Relaxed structures from a DFT study of C at the Σ13 (510)[001] symmetric tilt grain boundary in bcc Mo

They can include metastable forms and reference structures, such as a clean host or a free molecule. Learned potentials proposed many of the starting structures, and made any amorphous part.

A periodic cell (CMo126), relaxed in r2SCAN with the first 18 atoms held:
127
Lattice="4.7262 8.0329 0 -4.7262 8.0329 0 0 0 26.3832" pbc="T T T"
Mo -3.151 6.823 0
Mo 0 6.823 0
Mo 3.151 6.823 0
Mo -3.151 9.971 0
Mo 0 9.97 0
Mo 3.151 9.97 0
Mo 0 3.778 1.269
Mo -1.575 11.81 1.269
Mo 1.575 11.81 1.269
Mo 0 0.577 1.606
Mo -1.575 8.61 1.606
Mo 1.575 8.61 1.606
Mo 0 0.577 24.777
Mo -1.575 8.61 24.777
Mo 1.575 8.61 24.777
Mo 0 3.778 25.114
Mo -1.575 11.81 25.114
Mo 1.575 11.81 25.114
Mo -1.575 5.63 2.188
Mo 1.575 5.629 2.188
Mo 0 13.662 2.192
Mo -3.15 10.491 2.974
Mo 0.001 10.489 2.974
Mo 3.152 10.491 2.974
Mo -3.15 7.407 3.449
Mo 3.151 7.408 3.449
Mo 0.001 7.407 3.451
Mo 0.001 4.344 4.166
Mo -1.575 12.378 4.165
Mo 1.576 12.378 4.165
Mo 0.001 1.221 4.733
Mo -1.574 9.255 4.735
Mo 1.576 9.255 4.735
Mo -1.575 6.179 5.322
Mo 1.575 6.179 5.322
Mo 0 14.21 5.325
Mo -1.576 3.083 5.985
Mo 1.575 3.083 5.984
Mo -0.001 11.116 5.986
Mo -3.15 8.028 6.587
Mo 0 8.03 6.588
Mo 3.151 8.028 6.587
Mo 0 4.944 7.197
Mo -1.575 12.978 7.195
Mo 1.574 12.978 7.195
Mo -0.001 1.844 7.839
Mo -1.576 9.882 7.849
Mo 1.574 9.882 7.851
Mo -1.576 6.804 8.439
Mo 1.574 6.805 8.439
Mo -0.001 14.837 8.441
Mo -1.58 3.684 9.019
Mo 1.578 3.685 9.018
Mo -0.001 11.719 9.016
Mo -3.145 8.645 9.72
Mo 3.143 8.645 9.721
Mo -0.001 8.652 9.723
Mo -3.158 5.572 10.212
Mo -0.002 5.57 10.206
Mo 3.154 5.574 10.211
Mo -0.002 2.384 10.93
Mo -1.574 10.438 10.973
Mo 1.568 10.439 10.975
Mo -1.574 7.45 11.569
Mo 1.576 7.45 11.569
Mo 0.002 15.496 11.568
Mo -1.551 4.237 11.936
Mo 1.545 4.239 11.932
Mo -0.009 12.296 11.929
C 0.002 2.916 13.192
Mo -3.138 6.119 13.192
Mo 3.144 6.121 13.192
Mo 0.003 6.153 13.193
Mo 0.003 9.251 13.192
Mo -3.173 9.362 13.19
Mo 3.177 9.364 13.192
Mo 1.556 4.237 14.45
Mo -1.541 4.238 14.452
Mo 0.011 12.297 14.457
Mo 1.58 7.45 14.815
Mo -1.571 7.451 14.815
Mo 0.005 15.496 14.816
Mo -1.565 10.438 15.409
Mo 1.577 10.438 15.41
Mo 0.006 2.384 15.454
Mo -3.15 5.573 16.173
Mo 0.005 5.57 16.178
Mo 3.16 5.572 16.172
Mo -3.139 8.645 16.663
Mo 3.148 8.643 16.663
Mo 0.004 8.651 16.661
Mo -1.575 3.685 17.366
Mo 1.583 3.685 17.366
Mo 0.004 11.719 17.369
Mo -1.571 6.806 17.946
Mo 1.579 6.806 17.946
Mo 0.004 14.839 17.945
Mo 0.003 1.845 18.545
Mo -1.572 9.883 18.534
Mo 1.577 9.883 18.534
Mo 0.003 4.945 19.186
Mo -1.572 12.979 19.188
Mo 1.577 12.978 19.188
Mo -3.147 8.028 19.797
Mo 0.004 8.031 19.796
Mo 3.154 8.028 19.797
Mo -1.571 3.082 20.4
Mo 1.579 3.083 20.401
Mo 0.004 11.116 20.399
Mo -1.572 6.179 21.061
Mo 1.579 6.179 21.062
Mo 0.003 14.21 21.059
Mo -1.573 9.253 21.648
Mo 1.578 9.253 21.648
Mo 0.003 1.219 21.65
Mo 0.003 4.345 22.216
Mo -1.573 12.378 22.218
Mo 1.578 12.378 22.218
Mo -3.148 7.408 22.935
Mo 0.002 7.407 22.933
Mo 3.153 7.409 22.934
Mo -3.148 10.491 23.409
Mo 0.002 10.49 23.409
Mo 3.153 10.492 23.41
Mo -1.574 5.63 24.196
Mo 1.577 5.63 24.196
Mo 0.002 13.663 24.193

A periodic cell (CMo126), relaxed in r2SCAN with the first 18 atoms held:
127
Lattice="4.7262 8.0329 0 -4.7262 8.0329 0 0 0 26.3832" pbc="T T T"
Mo -3.151 6.823 0
Mo 0 6.823 0
Mo 3.151 6.823 0
Mo -3.151 9.971 0
Mo 0 9.97 0
Mo 3.151 9.97 0
Mo 0 3.778 1.269
Mo -1.575 11.81 1.269
Mo 1.575 11.81 1.269
Mo 0 0.577 1.606
Mo -1.575 8.61 1.606
Mo 1.575 8.61 1.606
Mo 0 0.577 24.777
Mo -1.575 8.61 24.777
Mo 1.575 8.61 24.777
Mo 0 3.778 25.114
Mo -1.575 11.81 25.114
Mo 1.575 11.81 25.114
Mo -1.576 5.632 2.182
Mo 1.575 5.632 2.181
Mo -0.001 13.665 2.183
Mo -3.152 10.495 2.968
Mo -0.001 10.494 2.968
Mo 3.15 10.495 2.967
Mo -3.151 7.412 3.442
Mo -0.001 7.411 3.441
Mo 3.151 7.411 3.442
Mo -0.001 4.353 4.158
Mo -1.577 12.386 4.157
Mo 1.575 12.386 4.157
Mo -0.001 1.229 4.725
Mo -1.577 9.262 4.723
Mo 1.576 9.262 4.723
Mo -1.577 6.189 5.311
Mo 1.575 6.189 5.311
Mo -0.001 14.222 5.313
Mo -1.577 3.094 5.97
Mo 1.573 3.095 5.97
Mo -0.002 11.127 5.969
Mo -3.153 8.043 6.575
Mo -0.002 8.04 6.565
Mo 3.149 8.043 6.575
Mo -0.002 4.957 7.181
Mo -1.578 12.995 7.18
Mo 1.574 12.995 7.18
Mo -0.003 1.862 7.832
Mo -1.58 9.896 7.824
Mo 1.574 9.896 7.824
Mo -1.58 6.822 8.424
Mo 1.574 6.822 8.424
Mo -0.003 14.852 8.426
Mo -1.578 3.702 8.997
Mo 1.571 3.702 8.997
Mo -0.003 11.739 8.988
Mo -3.157 8.669 9.705
Mo -0.003 8.669 9.676
Mo 3.151 8.67 9.704
Mo -3.154 5.592 10.195
Mo -0.005 5.589 10.188
Mo 3.145 5.593 10.195
Mo -1.589 10.48 10.92
Mo 1.578 10.48 10.919
Mo -0.006 2.427 10.96
Mo -1.581 7.476 11.551
Mo 1.58 7.476 11.551
Mo -0.001 15.508 11.566
Mo -1.576 4.278 11.916
Mo 1.558 4.279 11.916
Mo -0.009 12.327 11.902
Mo -0.003 9.322 12.823
Mo -3.145 6.124 13.175
Mo 0.001 6.088 13.165
Mo 3.149 6.124 13.176
Mo -3.184 9.301 13.153
Mo 3.184 9.303 13.151
Mo -1.579 4.256 14.448
Mo 1.599 4.256 14.447
Mo 0.011 12.34 14.449
Mo -1.542 7.493 14.811
Mo 1.551 7.494 14.81
C 0.006 9.019 14.839
Mo 0.005 15.498 14.799
Mo 0.007 2.411 15.387
Mo -1.533 10.414 15.415
Mo 1.548 10.414 15.415
Mo -3.148 5.563 16.166
Mo 0.005 5.559 16.173
Mo 3.159 5.562 16.166
Mo -3.152 8.645 16.674
Mo 3.16 8.644 16.675
Mo 0.004 8.596 16.89
Mo -1.57 3.68 17.367
Mo 1.577 3.68 17.367
Mo 0.004 11.704 17.387
Mo 0.004 14.831 17.942
Mo -1.585 6.78 17.968
Mo 1.593 6.78 17.969
Mo 0.003 1.847 18.534
Mo -1.586 9.885 18.569
Mo 1.592 9.885 18.569
Mo 0.003 4.937 19.199
Mo -1.569 12.973 19.192
Mo 1.576 12.973 19.191
Mo -3.151 8.023 19.808
Mo 3.157 8.023 19.808
Mo 0.003 8.013 19.855
Mo -1.568 3.081 20.407
Mo 1.575 3.081 20.407
Mo 0.004 11.114 20.416
Mo -1.573 6.172 21.073
Mo 1.58 6.172 21.074
Mo 0.004 14.207 21.065
Mo 0.003 1.218 21.654
Mo -1.574 9.249 21.662
Mo 1.58 9.249 21.662
Mo 0.003 4.339 22.223
Mo -1.572 12.376 22.223
Mo 1.578 12.376 22.224
Mo -3.15 7.407 22.941
Mo 3.154 7.406 22.941
Mo 0.002 7.402 22.954
Mo -3.15 10.492 23.415
Mo 0.002 10.49 23.416
Mo 3.154 10.491 23.415
Mo -1.576 5.629 24.202
Mo 1.577 5.629 24.203
Mo 0.001 13.662 24.199

A periodic cell (CMo126), relaxed in r2SCAN with the first 18 atoms held:
127
Lattice="4.7262 8.0329 0 -4.7262 8.0329 0 0 0 26.3832" pbc="T T T"
Mo -3.151 6.823 0
Mo 0 6.823 0
Mo 3.151 6.823 0
Mo -3.151 9.971 0
Mo 0 9.97 0
Mo 3.151 9.97 0
Mo 0 3.778 1.269
Mo -1.575 11.81 1.269
Mo 1.575 11.81 1.269
Mo 0 0.577 1.606
Mo -1.575 8.61 1.606
Mo 1.575 8.61 1.606
Mo 0 0.577 24.777
Mo -1.575 8.61 24.777
Mo 1.575 8.61 24.777
Mo 0 3.778 25.114
Mo -1.575 11.81 25.114
Mo 1.575 11.81 25.114
Mo -1.576 5.63 2.186
Mo 1.575 5.629 2.186
Mo 0 13.663 2.187
Mo -3.15 10.49 2.972
Mo 0.001 10.491 2.969
Mo 3.152 10.491 2.972
Mo -3.151 7.407 3.447
Mo 0.001 7.406 3.446
Mo 3.152 7.407 3.446
Mo 0.001 4.346 4.162
Mo -1.576 12.379 4.163
Mo 1.576 12.379 4.164
Mo 0.001 1.223 4.736
Mo -1.575 9.253 4.727
Mo 1.577 9.253 4.727
Mo -1.576 6.178 5.318
Mo 1.576 6.178 5.318
Mo 0 14.213 5.324
Mo -1.575 3.081 5.979
Mo 1.574 3.083 5.979
Mo 0 11.116 5.973
Mo -3.152 8.029 6.582
Mo 0 8.028 6.578
Mo 3.152 8.028 6.582
Mo -0.001 4.943 7.192
Mo -1.575 12.981 7.192
Mo 1.574 12.982 7.192
Mo -1.578 9.881 7.824
Mo 1.575 9.882 7.824
Mo -0.002 1.851 7.866
Mo -1.578 6.801 8.427
Mo 1.576 6.801 8.428
Mo -0.001 14.841 8.452
Mo -1.574 3.685 9.005
Mo 1.569 3.686 9.005
Mo -0.002 11.722 8.995
Mo -0.001 8.64 9.695
Mo -3.145 8.652 9.703
Mo 3.142 8.652 9.703
Mo -3.154 5.571 10.207
Mo -0.002 5.553 10.207
Mo 3.15 5.571 10.207
Mo -1.567 10.456 10.901
Mo 1.561 10.456 10.903
Mo -0.003 2.366 11.079
Mo -1.567 7.433 11.536
Mo 1.57 7.433 11.536
Mo 0.002 15.555 11.636
Mo -1.596 4.26 11.923
Mo 1.582 4.261 11.923
Mo -0.007 12.296 11.929
C 0.004 1.202 13.192
Mo -3.132 6.115 13.192
Mo 0.003 6.112 13.193
Mo 3.138 6.116 13.192
Mo -2.728 9.388 13.19
Mo 0.003 9.373 13.192
Mo 2.735 9.384 13.194
Mo -1.578 4.261 14.463
Mo 1.601 4.26 14.462
Mo 0.011 12.297 14.458
Mo 0.006 15.556 14.747
Mo -1.563 7.434 14.847
Mo 1.574 7.433 14.847
Mo 0.009 2.366 15.307
Mo -1.555 10.456 15.482
Mo 1.573 10.456 15.482
Mo -3.145 5.571 16.177
Mo 0.006 5.554 16.177
Mo 3.158 5.57 16.177
Mo 0.006 8.64 16.689
Mo -3.138 8.651 16.68
Mo 3.149 8.651 16.681
Mo -1.566 3.686 17.38
Mo 1.577 3.686 17.379
Mo 0.006 11.722 17.391
Mo 0.005 14.843 17.933
Mo -1.572 6.802 17.957
Mo 1.582 6.803 17.957
Mo 0.004 1.852 18.519
Mo -1.573 9.882 18.56
Mo 1.581 9.882 18.56
Mo 0.004 4.943 19.191
Mo -1.57 12.982 19.191
Mo 1.579 12.982 19.191
Mo -3.147 8.03 19.802
Mo 0.005 8.029 19.806
Mo 3.157 8.029 19.802
Mo -1.57 3.082 20.406
Mo 1.579 3.083 20.406
Mo 0.005 11.117 20.412
Mo -1.571 6.178 21.066
Mo 1.58 6.178 21.066
Mo 0.004 14.213 21.061
Mo 0.004 1.223 21.648
Mo -1.573 9.252 21.656
Mo 1.58 9.252 21.656
Mo 0.004 4.346 22.221
Mo -1.572 12.379 22.22
Mo 1.58 12.379 22.219
Mo -3.149 7.408 22.937
Mo 0.002 7.407 22.937
Mo 3.154 7.408 22.937
Mo -3.148 10.492 23.412
Mo 0.003 10.492 23.414
Mo 3.154 10.492 23.412
Mo -1.575 5.63 24.198
Mo 1.577 5.63 24.197
Mo 0.002 13.663 24.198

A periodic cell (CMo126), relaxed in r2SCAN with the first 18 atoms held:
127
Lattice="4.7262 8.0329 0 -4.7262 8.0329 0 0 0 26.3832" pbc="T T T"
Mo -3.151 6.823 0
Mo 0 6.823 0
Mo 3.151 6.823 0
Mo -3.151 9.971 0
Mo 0 9.97 0
Mo 3.151 9.97 0
Mo 0 3.778 1.269
Mo -1.575 11.81 1.269
Mo 1.575 11.81 1.269
Mo 0 0.577 1.606
Mo -1.575 8.61 1.606
Mo 1.575 8.61 1.606
Mo 0 0.577 24.777
Mo -1.575 8.61 24.777
Mo 1.575 8.61 24.777
Mo 0 3.778 25.114
Mo -1.575 11.81 25.114
Mo 1.575 11.81 25.114
Mo -1.576 5.637 2.186
Mo 1.575 5.637 2.186
Mo -0.001 13.671 2.184
Mo -3.151 10.509 2.974
Mo 0 10.508 2.972
Mo 3.151 10.508 2.972
Mo -3.151 7.428 3.447
Mo 0 7.427 3.447
Mo 3.152 7.427 3.447
Mo 0 4.373 4.16
Mo -1.576 12.406 4.16
Mo 1.575 12.406 4.164
Mo -0.001 1.255 4.734
Mo -1.574 9.287 4.734
Mo 1.575 9.286 4.733
Mo -1.575 6.215 5.319
Mo 1.576 6.217 5.32
Mo 0 14.249 5.318
Mo -1.575 3.123 5.978
Mo 1.575 3.123 5.98
Mo 0 11.158 5.978
Mo -3.151 8.075 6.578
Mo 0 8.079 6.578
Mo 3.15 8.079 6.578
Mo -0.002 4.994 7.176
Mo -1.574 13.027 7.177
Mo 1.575 13.025 7.187
Mo -0.005 1.905 7.859
Mo -1.574 9.938 7.858
Mo 1.574 9.931 7.853
Mo -1.586 6.871 8.424
Mo 1.574 6.878 8.425
Mo 0.009 14.903 8.423
Mo -1.586 3.736 8.996
Mo 1.573 3.736 8.997
Mo 0.007 11.768 8.995
Mo -3.152 8.69 9.685
Mo 0.002 8.708 9.723
Mo 3.148 8.709 9.724
Mo -0.056 5.68 10.142
Mo 3.204 5.683 10.14
Mo -3.153 5.625 10.212
Mo 0.041 2.437 11.05
Mo -1.62 10.467 11.048
Mo 1.573 10.508 10.979
Mo -1.573 7.512 11.598
Mo 1.577 7.584 11.613
Mo 0.001 15.545 11.598
Mo 1.576 4.639 11.738
Mo -1.557 4.304 11.899
Mo -0.027 12.339 11.896
C 1.577 2.813 12.522
Mo -3.148 6.077 13.208
Mo -0.01 6.102 13.203
Mo 3.166 6.102 13.203
Mo 0.003 9.243 13.223
Mo 3.15 9.244 13.222
Mo -3.149 9.145 13.435
Mo 1.579 4.068 14.34
Mo 0.024 12.227 14.448
Mo -1.584 4.195 14.451
Mo 1.58 7.396 14.822
Mo -1.548 7.367 14.86
Mo -0.019 15.399 14.861
Mo 1.58 10.378 15.412
Mo -0.016 2.345 15.462
Mo -1.55 10.378 15.461
Mo 0.018 5.489 16.149
Mo 3.141 5.488 16.147
Mo -3.147 5.501 16.18
Mo -3.147 8.578 16.682
Mo 0.012 8.591 16.675
Mo 3.146 8.591 16.675
Mo -1.573 3.633 17.375
Mo 1.58 3.629 17.353
Mo 0.005 11.666 17.375
Mo 1.579 6.745 17.938
Mo -1.569 6.748 17.954
Mo 0 14.78 17.954
Mo 0.001 1.796 18.549
Mo -1.571 9.829 18.549
Mo 1.578 9.832 18.541
Mo 0.004 4.9 19.186
Mo -1.574 12.934 19.186
Mo 1.578 12.934 19.192
Mo -3.148 7.986 19.806
Mo 0.004 7.986 19.8
Mo 3.152 7.986 19.801
Mo -1.572 3.046 20.405
Mo 1.579 3.046 20.398
Mo 0.003 11.078 20.405
Mo -1.571 6.146 21.066
Mo 1.578 6.145 21.064
Mo 0.002 14.178 21.066
Mo 0.003 1.192 21.654
Mo -1.573 9.225 21.654
Mo 1.578 9.224 21.65
Mo 0.003 4.32 22.219
Mo -1.574 12.353 22.219
Mo 1.577 12.353 22.22
Mo -3.149 7.391 22.94
Mo 0.003 7.391 22.938
Mo 3.152 7.391 22.938
Mo -3.149 10.477 23.412
Mo 0.002 10.475 23.412
Mo 3.153 10.476 23.412
Mo -1.574 5.624 24.198
Mo 1.577 5.623 24.197
Mo 0.002 13.656 24.197

A periodic cell (CMo126), relaxed in r2SCAN with the first 18 atoms held:
127
Lattice="4.7262 8.0329 0 -4.7262 8.0329 0 0 0 26.3832" pbc="T T T"
Mo -3.151 6.823 0
Mo 0 6.823 0
Mo 3.151 6.823 0
Mo -3.151 9.971 0
Mo 0 9.97 0
Mo 3.151 9.97 0
Mo 0 3.778 1.269
Mo -1.575 11.81 1.269
Mo 1.575 11.81 1.269
Mo 0 0.577 1.606
Mo -1.575 8.61 1.606
Mo 1.575 8.61 1.606
Mo 0 0.577 24.777
Mo -1.575 8.61 24.777
Mo 1.575 8.61 24.777
Mo 0 3.778 25.114
Mo -1.575 11.81 25.114
Mo 1.575 11.81 25.114
Mo -1.576 5.63 2.179
Mo 1.574 5.63 2.179
Mo -0.001 13.664 2.17
Mo -3.152 10.492 2.964
Mo -0.001 10.491 2.967
Mo 3.15 10.492 2.964
Mo -3.15 7.408 3.434
Mo -0.001 7.408 3.438
Mo 3.149 7.408 3.434
Mo -0.002 4.349 4.154
Mo -1.579 12.381 4.152
Mo 1.574 12.381 4.152
Mo -0.002 1.225 4.717
Mo -1.577 9.257 4.719
Mo 1.572 9.257 4.719
Mo -1.578 6.182 5.306
Mo 1.571 6.182 5.306
Mo -0.004 14.213 5.286
Mo -1.58 3.089 5.965
Mo 1.571 3.088 5.965
Mo -0.005 11.12 5.969
Mo -3.152 8.033 6.557
Mo -0.005 8.035 6.569
Mo 3.143 8.033 6.557
Mo -0.005 4.951 7.181
Mo -1.583 12.98 7.174
Mo 1.572 12.98 7.173
Mo -0.007 1.861 7.807
Mo -1.575 9.891 7.824
Mo 1.562 9.891 7.824
Mo -0.006 14.826 8.348
Mo -1.576 6.81 8.416
Mo 1.564 6.81 8.417
Mo -1.579 3.695 8.999
Mo 1.565 3.695 8.998
Mo -0.007 11.728 9.002
Mo -3.131 8.678 9.649
Mo 3.117 8.678 9.649
Mo -0.007 8.666 9.709
Mo -3.139 5.555 10.187
Mo -0.01 5.576 10.207
Mo 3.12 5.556 10.188
Mo -0.014 2.416 10.925
Mo -1.583 10.453 10.958
Mo 1.557 10.455 10.958
Mo -0.005 15.445 11.238
Mo -1.568 7.471 11.556
Mo 1.562 7.472 11.557
Mo -1.6 4.264 11.928
Mo 1.565 4.263 11.924
Mo -0.02 12.3 11.926
Mo 0.001 6.108 13.192
Mo -3.186 6.213 13.191
Mo 3.186 6.212 13.193
Mo -3.188 9.311 13.197
Mo -0.001 9.261 13.19
Mo 3.189 9.305 13.191
C 0.001 15.912 13.191
Mo -1.565 4.267 14.461
Mo 1.6 4.265 14.457
Mo 0.021 12.301 14.459
Mo -1.558 7.473 14.825
Mo 1.572 7.472 14.828
Mo 0.01 15.446 15.146
Mo -1.556 10.456 15.425
Mo 1.584 10.454 15.427
Mo 0.014 2.417 15.457
Mo -3.12 5.557 16.197
Mo 0.01 5.577 16.176
Mo 3.14 5.556 16.196
Mo -3.116 8.679 16.735
Mo 0.008 8.665 16.674
Mo 3.133 8.677 16.734
Mo -1.563 3.695 17.387
Mo 1.58 3.696 17.385
Mo 0.008 11.729 17.383
Mo -1.562 6.812 17.968
Mo 1.577 6.812 17.968
Mo 0.007 14.828 18.036
Mo 0.006 1.863 18.576
Mo -1.562 9.892 18.56
Mo 1.575 9.892 18.56
Mo 0.006 4.953 19.201
Mo -1.572 12.981 19.209
Mo 1.584 12.981 19.209
Mo -3.141 8.033 19.827
Mo 0.006 8.036 19.814
Mo 3.153 8.033 19.827
Mo -1.569 3.089 20.419
Mo 1.582 3.088 20.419
Mo 0.006 11.12 20.415
Mo -1.569 6.182 21.078
Mo 1.58 6.181 21.078
Mo 0.005 14.212 21.098
Mo 0.004 1.224 21.666
Mo -1.57 9.256 21.664
Mo 1.579 9.256 21.664
Mo 0.004 4.349 22.229
Mo -1.572 12.381 22.231
Mo 1.581 12.381 22.231
Mo 0.003 7.409 22.945
Mo -3.147 7.409 22.95
Mo 3.153 7.409 22.95
Mo -3.149 10.493 23.419
Mo 0.003 10.492 23.416
Mo 3.154 10.492 23.419
Mo -1.574 5.631 24.206
Mo 1.577 5.631 24.205
Mo 0.001 13.664 24.214

A periodic cell (CMo126), relaxed in r2SCAN with the first 18 atoms held:
127
Lattice="4.7262 8.0329 0 -4.7262 8.0329 0 0 0 26.3832" pbc="T T T"
Mo -3.151 6.823 0
Mo 0 6.823 0
Mo 3.151 6.823 0
Mo -3.151 9.971 0
Mo 0 9.97 0
Mo 3.151 9.97 0
Mo 0 3.778 1.269
Mo -1.575 11.81 1.269
Mo 1.575 11.81 1.269
Mo 0 0.577 1.606
Mo -1.575 8.61 1.606
Mo 1.575 8.61 1.606
Mo 0 0.577 24.777
Mo -1.575 8.61 24.777
Mo 1.575 8.61 24.777
Mo 0 3.778 25.114
Mo -1.575 11.81 25.114
Mo 1.575 11.81 25.114
Mo -1.576 5.631 2.187
Mo 1.575 5.631 2.187
Mo -0.001 13.664 2.184
Mo -3.151 10.492 2.97
Mo 0 10.493 2.971
Mo 3.151 10.492 2.97
Mo -3.151 7.408 3.447
Mo 0 7.408 3.446
Mo 3.15 7.408 3.447
Mo 0 4.348 4.164
Mo -1.576 12.38 4.162
Mo 1.576 12.38 4.162
Mo 0 1.222 4.729
Mo -1.576 9.254 4.727
Mo 1.575 9.254 4.727
Mo -1.575 6.181 5.324
Mo 1.575 6.181 5.324
Mo 0 14.215 5.319
Mo -1.575 3.084 5.976
Mo 1.572 3.084 5.976
Mo -0.001 11.121 5.971
Mo -3.152 8.031 6.585
Mo -0.001 8.03 6.577
Mo 3.15 8.03 6.585
Mo -0.002 4.952 7.194
Mo -1.578 12.985 7.189
Mo 1.575 12.985 7.189
Mo -0.002 1.849 7.837
Mo -1.579 9.881 7.825
Mo 1.574 9.881 7.824
Mo -0.001 14.848 8.439
Mo -1.579 6.806 8.452
Mo 1.576 6.806 8.452
Mo -1.577 3.685 8.993
Mo 1.573 3.684 8.993
Mo -0.002 11.729 8.986
Mo -3.153 8.652 9.722
Mo -0.002 8.656 9.67
Mo 3.15 8.653 9.721
Mo -3.153 5.585 10.2
Mo -0.003 5.559 10.218
Mo 3.147 5.586 10.2
Mo -1.57 10.434 10.915
Mo 1.564 10.436 10.914
Mo -0.004 2.395 10.96
Mo -1.524 7.49 11.638
Mo 1.527 7.492 11.639
Mo 0.001 15.493 11.582
Mo -1.631 4.19 11.902
Mo 1.621 4.19 11.898
Mo -0.007 12.309 11.892
Mo 0.001 5.748 13.191
Mo -3.154 6.096 13.192
Mo 3.156 6.096 13.192
C 0.001 7.802 13.192
Mo -3.164 9.296 13.193
Mo 3.165 9.298 13.188
Mo 0.003 9.776 13.19
Mo -1.618 4.19 14.487
Mo 1.632 4.191 14.484
Mo 0.009 12.308 14.492
Mo -1.522 7.492 14.744
Mo 1.529 7.493 14.745
Mo 0.004 15.493 14.801
Mo 0.005 2.394 15.423
Mo -1.562 10.435 15.469
Mo 1.573 10.435 15.469
Mo -3.147 5.586 16.184
Mo 0.004 5.559 16.165
Mo 3.154 5.586 16.183
Mo -3.148 8.651 16.662
Mo 0.004 8.655 16.713
Mo 3.155 8.651 16.663
Mo -1.571 3.685 17.392
Mo 1.578 3.685 17.391
Mo 0.004 11.729 17.398
Mo -1.574 6.808 17.932
Mo 1.581 6.807 17.932
Mo 0.004 14.849 17.945
Mo 0.002 1.849 18.547
Mo -1.574 9.883 18.559
Mo 1.579 9.882 18.558
Mo 0.002 4.953 19.188
Mo -1.574 12.985 19.194
Mo 1.579 12.985 19.195
Mo -3.148 8.031 19.799
Mo 0.003 8.03 19.807
Mo 3.155 8.031 19.799
Mo -1.57 3.083 20.409
Mo 1.577 3.083 20.409
Mo 0.003 11.12 20.413
Mo -1.572 6.181 21.059
Mo 1.578 6.181 21.059
Mo 0.003 14.216 21.065
Mo 0.003 1.221 21.654
Mo -1.573 9.253 21.656
Mo 1.578 9.253 21.656
Mo 0.002 4.349 22.219
Mo -1.574 12.381 22.221
Mo 1.578 12.38 22.221
Mo -3.148 7.409 22.936
Mo 0.002 7.409 22.938
Mo 3.153 7.409 22.936
Mo -3.149 10.493 23.413
Mo 0.003 10.493 23.413
Mo 3.154 10.492 23.414
Mo -1.575 5.631 24.196
Mo 1.576 5.631 24.196
Mo 0.001 13.664 24.2

A periodic cell (CMo126), relaxed in r2SCAN with the first 18 atoms held:
127
Lattice="4.7262 8.0329 0 -4.7262 8.0329 0 0 0 26.3832" pbc="T T T"
Mo -3.151 6.823 0
Mo 0 6.823 0
Mo 3.151 6.823 0
Mo -3.151 9.971 0
Mo 0 9.97 0
Mo 3.151 9.97 0
Mo 0 3.778 1.269
Mo -1.575 11.81 1.269
Mo 1.575 11.81 1.269
Mo 0 0.577 1.606
Mo -1.575 8.61 1.606
Mo 1.575 8.61 1.606
Mo 0 0.577 24.777
Mo -1.575 8.61 24.777
Mo 1.575 8.61 24.777
Mo 0 3.778 25.114
Mo -1.575 11.81 25.114
Mo 1.575 11.81 25.114
Mo -1.576 5.629 2.186
Mo 1.575 5.629 2.185
Mo 0 13.663 2.185
Mo -3.151 10.488 2.971
Mo 0 10.489 2.971
Mo 3.151 10.489 2.971
Mo -3.15 7.404 3.445
Mo 0 7.405 3.446
Mo 3.151 7.405 3.445
Mo 0 4.342 4.162
Mo -1.576 12.374 4.161
Mo 1.575 12.374 4.161
Mo 0 1.218 4.731
Mo -1.576 9.25 4.728
Mo 1.575 9.25 4.728
Mo -1.576 6.173 5.316
Mo 1.574 6.174 5.315
Mo -0.001 14.206 5.317
Mo -1.577 3.077 5.98
Mo 1.574 3.078 5.979
Mo -0.001 11.11 5.978
Mo -3.152 8.023 6.577
Mo -0.001 8.023 6.58
Mo 3.149 8.023 6.577
Mo -0.001 4.937 7.189
Mo -1.577 12.972 7.186
Mo 1.575 12.972 7.186
Mo -0.002 1.842 7.844
Mo -1.578 9.876 7.838
Mo 1.574 9.876 7.839
Mo -1.577 6.796 8.428
Mo 1.573 6.796 8.428
Mo -0.002 14.828 8.431
Mo -1.575 3.676 9.014
Mo 1.571 3.676 9.014
Mo -0.002 11.709 9.006
Mo -3.151 8.644 9.703
Mo -0.002 8.649 9.707
Mo 3.147 8.644 9.703
Mo -3.153 5.553 10.198
Mo -0.004 5.556 10.202
Mo 3.147 5.554 10.197
Mo -0.005 2.385 10.979
Mo -1.578 10.438 10.958
Mo 1.568 10.438 10.96
Mo -1.569 7.444 11.541
Mo 1.568 7.444 11.542
Mo 0 15.462 11.533
Mo -1.566 4.25 11.936
Mo 1.551 4.252 11.934
Mo -0.01 12.272 11.931
Mo -3.109 9.201 13.04
Mo 3.113 9.203 13.043
Mo -3.158 6.113 13.165
Mo 0.002 6.143 13.165
Mo 3.162 6.115 13.163
Mo 0.002 9.277 13.178
Mo -1.607 4.371 14.457
Mo 1.626 4.37 14.455
Mo 0.01 12.325 14.469
Mo 0.005 2.421 14.756
Mo -1.577 7.512 14.774
Mo 1.588 7.511 14.776
Mo 0.006 15.51 14.755
Mo -1.56 10.48 15.353
Mo 1.575 10.481 15.354
Mo -3.154 5.644 16.172
Mo 3.166 5.643 16.171
Mo 0.006 5.66 16.152
Mo -3.179 8.73 16.642
Mo 0.004 8.695 16.634
Mo 3.188 8.728 16.643
C 0.006 2.227 16.767
Mo -1.522 3.672 17.314
Mo 1.532 3.673 17.312
Mo 0.005 11.747 17.356
Mo -1.569 6.827 17.93
Mo 1.577 6.827 17.93
Mo 0.004 14.858 17.945
Mo -1.57 9.897 18.52
Mo 1.575 9.898 18.521
Mo 0.003 1.8 18.765
Mo 0.003 4.959 19.177
Mo -1.575 12.992 19.175
Mo 1.58 12.992 19.175
Mo -3.128 8.021 19.814
Mo 0.003 8.045 19.783
Mo 3.136 8.021 19.814
Mo -1.589 3.111 20.409
Mo 1.597 3.11 20.408
Mo 0.004 11.13 20.387
Mo -1.568 6.19 21.054
Mo 1.576 6.189 21.054
Mo 0.004 14.216 21.062
Mo -1.569 9.263 21.647
Mo 1.574 9.262 21.647
Mo 0.003 1.215 21.699
Mo 0.003 4.361 22.218
Mo -1.569 12.387 22.215
Mo 1.576 12.387 22.215
Mo -3.147 7.41 22.939
Mo 0.002 7.413 22.929
Mo 3.15 7.411 22.939
Mo -3.146 10.498 23.411
Mo 0.002 10.495 23.407
Mo 3.151 10.498 23.411
Mo -1.574 5.632 24.2
Mo 1.576 5.632 24.199
Mo 0.001 13.659 24.188
